Relaxed surfaces of Mo3AsGa3Ge2 (C2)

Miller indices refer to the conventional cell with roughly a = 4.9 Å, b = 8.4 Å, c = 6.8 Å, beta = 90.4°. A slab's termination, or an adsorbate's site, needn't be the most stable one. Unless it was free, the lattice is the bulk crystal's, which may come from another functional.

A (201) slab (5 As, 15 Ga, 10 Ge and 15 Mo atoms), relaxed in r2SCAN+rVV10:
45
Lattice="8.2362 0 0 -3.9982 7.2007 0 0 0 24.4381" pbc="T T F"
Ge -2.145 6.909 7.317
Ga 3.237 2.235 7.403
As 0.696 2.531 7.477
Ga 2.2 5.361 7.548
Ge 5.739 2.114 7.75
Mo 7.627 0.381 7.814
Mo 4.786 4.511 7.77
Ga -0.873 4.662 7.85
Mo 0.32 7.077 8.2
Mo 1.755 1.39 9.604
Ge 3.058 3.782 9.591
Ga 4.634 6.289 9.714
Ga -0.766 2.093 9.851
Mo 0.636 4.436 9.962
As 2.13 6.918 9.984
Mo 5.651 3.966 10.094
Ga 4.278 1.559 10.299
Ge -1.118 6.325 10.315
Ge 0.35 0.621 11.843
Mo 3.153 5.387 11.808
Ga 1.777 2.999 11.881
Mo 6.101 1.324 12.219
As -0.77 3.644 12.219
Ga 0.643 6.045 12.219
Mo 2.848 0.719 12.63
Ge 4.28 3.156 12.595
Ga -2.57 5.558 12.557
Ge 1.743 4.641 14.123
Ga 3.193 7.045 14.139
Mo 0.393 2.213 14.344
As 4.683 0.568 14.455
Mo -0.76 5.257 14.476
Ga 6.109 2.895 14.588
Ga 2.918 2.452 14.724
Mo 4.27 4.757 14.834
Ge -2.507 7.058 14.847
Mo 1.703 6.264 16.238
Mo 4.536 2.2 16.624
Ga 0.171 4.048 16.588
Ge 6.967 1.391 16.689
Mo 1.29 1.722 16.668
Ga -0.71 7.074 16.891
As 5.782 4.385 16.961
Ga 4.29 6.463 17.035
Ge 2.753 4.026 17.121

A (20-1) slab (5 As, 15 Ga, 10 Ge and 15 Mo atoms), relaxed in r2SCAN+rVV10:
45
Lattice="8.2045 0 0 3.95 7.191 0 0 0 24.4211" pbc="T T F"
As 7.661 2.509 7.22
Ge 4.3 3.314 7.289
Ga 11.081 5.668 7.32
Ga 5.846 5.395 7.391
Mo 5.679 0.868 7.739
Ga 3.068 1.057 7.671
Mo 0.564 0.404 7.855
Ge 8.457 5.699 7.876
Mo 9.892 3.405 8.039
Ga 5.735 2.666 9.546
Mo 4.302 4.949 9.665
Ge 7.191 0.1 9.759
Ga 8.784 2.115 9.93
As 6.014 6.897 9.886
Mo 7.396 4.579 10.004
Mo 4.618 0.283 10.083
Ge 3.152 2.651 10.19
Ga 9.953 5.055 10.194
Mo 7.091 1.806 11.864
Ge 5.644 4.139 11.901
Ga 4.271 6.561 11.95
Mo 2.056 1.265 12.211
As 8.785 3.759 12.211
Ga 7.397 6.106 12.211
Ga 4.553 1.873 12.471
Ge 9.965 6.695 12.52
Mo 3.108 4.303 12.557
Ge 8.519 0.972 14.231
Ga 7.087 3.359 14.227
Mo 5.633 5.738 14.338
Mo 8.736 5.372 14.417
As 3.419 0.508 14.535
Ga 2.023 2.969 14.491
Ge 4.555 3.395 14.662
Mo 5.95 1.071 14.757
Ga 11.212 5.906 14.875
Mo 8.562 2.618 16.382
Ge 7.243 4.981 16.545
Mo 3.53 2.158 16.566
Mo 4.61 5.09 16.682
Ga 1.751 0.279 16.75
Ga 8.767 7.122 17.031
Ge 7.385 0.285 17.132
Ga 6.006 2.666 17.101
As 10.422 4.143 17.201

A (131) slab (5 As, 15 Ga, 10 Ge and 15 Mo atoms), relaxed in r2SCAN+rVV10 with the first 9 atoms held:
45
Lattice="8.2045 0 0 -3.9997 7.2168 0 0 0 24.3956" pbc="T T F"
Ga 6.076 0.448 11.819
Mo -0.779 2.894 11.845
Ge 0.65 5.263 11.835
Ge 1.763 2.25 12.184
Ga 3.138 4.658 12.198
Mo -3.607 7.027 12.181
As 4.926 2.73 12.519
Mo 3.559 0.344 12.574
Ga -1.84 5.156 12.577
Ga 4.601 1.18 7.25
Ga 1.819 5.726 7.438
Ge -0.802 6.01 7.351
Ge 0.277 2.884 7.55
Mo 5.948 3.707 7.722
Ga -3.35 6.111 7.675
Mo 7.076 0.76 7.805
As 3.355 3.53 7.826
Mo 2.107 1.158 8.103
Ga -0.648 4.466 9.572
Ge 6.015 1.985 9.694
Mo 0.587 6.88 9.653
Ga 0.323 1.494 9.945
Mo 1.844 3.88 9.892
Ge 3.153 6.277 9.854
Mo 4.928 4.323 10.085
As -1.944 6.727 10.186
Ga 3.498 1.929 10.259
Ge 7.472 1.191 14.145
Ga 0.691 3.606 14.124
Mo 2 6.083 14.277
Ga 1.781 0.662 14.451
Mo 3.212 3.095 14.471
Ge 4.572 5.463 14.498
As -0.514 5.878 14.686
Ga 4.942 1.242 14.848
Mo -1.831 3.498 14.763
Mo 0.623 2.035 16.301
Ge 2.096 4.313 16.492
Mo -2.066 6.179 16.559
Mo 1.001 6.681 16.671
Ga 3.619 6.798 16.67
Ge 3.014 1.272 16.831
Ga 4.746 4.007 16.882
As 6.346 1.825 17.112
Ga -0.45 4.274 17.151

A (13-1) slab (5 As, 15 Ga, 10 Ge and 15 Mo atoms), relaxed in r2SCAN+rVV10 with the first 15 atoms held:
45
Lattice="8.1876 0 0 -3.9761 7.2129 0 0 0 24.496" pbc="T T F"
Mo 0.352 2.245 10.373
Ga 1.702 4.689 10.395
Ge 3.136 7.088 10.392
As -2.572 5.627 11.831
Mo 2.808 0.779 11.886
Ga 4.212 3.181 11.889
Ga 5.317 0.078 12.243
Ge 6.691 2.486 12.248
Mo -0.117 4.921 12.274
Mo 3.16 5.44 12.643
Ga 0.298 0.672 12.665
Ge 1.732 3.071 12.663
As 4.212 1.609 14.101
Mo 5.615 3.975 14.156
Ga -1.168 6.377 14.159
As 4.204 6.514 7.248
Ga 2.836 3.834 7.349
Ga 3.902 0.715 7.508
Ge 5.351 3.532 7.633
Mo 1.366 1.593 7.658
Ge 0.345 4.011 7.861
Mo -1.595 5.781 7.85
Ga 7.038 1.537 8.052
Mo 1.814 6.222 8.225
As 2.846 2.415 9.565
Mo 4.209 4.839 9.607
Ga -2.583 7.178 9.696
Mo 5.295 1.742 9.949
Ga -1.425 4.094 9.905
Ge -0.089 6.514 9.978
Ge 1.331 5.684 14.499
Mo 6.671 0.947 14.596
Ga -0.082 3.331 14.579
Mo 1.769 1.435 14.87
Ga 3.102 3.846 14.863
Ge 4.503 6.3 14.93
Mo 0.189 7.197 16.264
Ga 5.67 2.304 16.549
As -1.044 4.924 16.645
Mo 1.375 4.077 16.699
Ge 0.079 1.86 16.856
Mo 4.613 4.599 16.878
Ga 2.623 6.399 16.96
Ge 3.149 2.243 17.226
Ga -2.418 7.041 17.172

A (110) slab (3 As, 9 Ga, 6 Ge and 9 Mo atoms), relaxed in r2SCAN+rVV10 with the first 12 atoms held:
27
Lattice="4.8234 0 0 0.027 6.6565 0 0 0 26.464" pbc="T T F"
Mo 2.426 4.416 10.822
Ge 3.645 2.161 11.471
As 1.174 6.593 11.466
Ga 4.83 4.336 12.216
Mo 1.228 2.108 12.88
Mo 3.644 6.583 12.892
Ge 2.414 4.353 13.619
Ga 3.639 2.169 14.265
Ga 1.236 6.573 14.286
Mo 4.839 4.386 14.998
Ge 1.235 2.132 15.647
As 3.587 6.564 15.642
As 3.869 0.077 7.216
Ge 1.157 2.126 7.503
Ga 2.48 4.475 7.986
Mo 3.635 2.183 8.676
Mo 1.227 6.598 8.786
Ge 0.025 4.385 9.396
Ga 3.645 6.58 9.996
Ga 1.221 2.216 10.102
Ga 2.437 4.256 16.238
Mo 3.68 2.082 16.991
Mo 1.369 6.41 17.194
Ge 4.675 4.305 17.901
Ga 1.378 2.173 18.387
Ga 3.753 0.108 18.696
Mo 2.273 4.725 18.773

A (021) slab (3 As, 9 Ga, 6 Ge and 9 Mo atoms), relaxed in r2SCAN+rVV10 with the first 11 atoms held:
27
Lattice="4.8217 0 0 -2.3567 7.8587 0 0 0 25.1757" pbc="T T F"
Ga 1.165 0.681 10.828
Ge -1.153 5.954 10.809
Ga 0 3.7 11.402
Mo 3.582 1.484 11.975
Ga 1.246 6.717 11.973
Mo 2.411 4.439 12.579
Ge 1.153 2.186 13.174
Mo -1.171 7.401 13.194
As 0 5.143 13.701
Ge 3.615 0.316 14.347
Ga 3.576 2.902 14.367
Ga 1.105 6.764 7.343
Ga 2.323 1.451 7.839
Ga -0.905 4.482 8.227
Mo -1.306 7.016 8.527
Mo -0.045 2.215 9.13
Ge 1.179 7.857 9.648
Mo 1.289 5.211 9.725
As 2.416 2.967 10.049
Ga 2.431 5.909 15.031
Ga 1.16 0.969 15.479
Mo 1.194 3.685 15.461
Mo 0.04 6.618 16.077
Mo 3.582 1.764 16.694
Ge -1.017 4.338 16.714
As 2.229 7.307 17.308
Ge 1.201 2.069 17.716
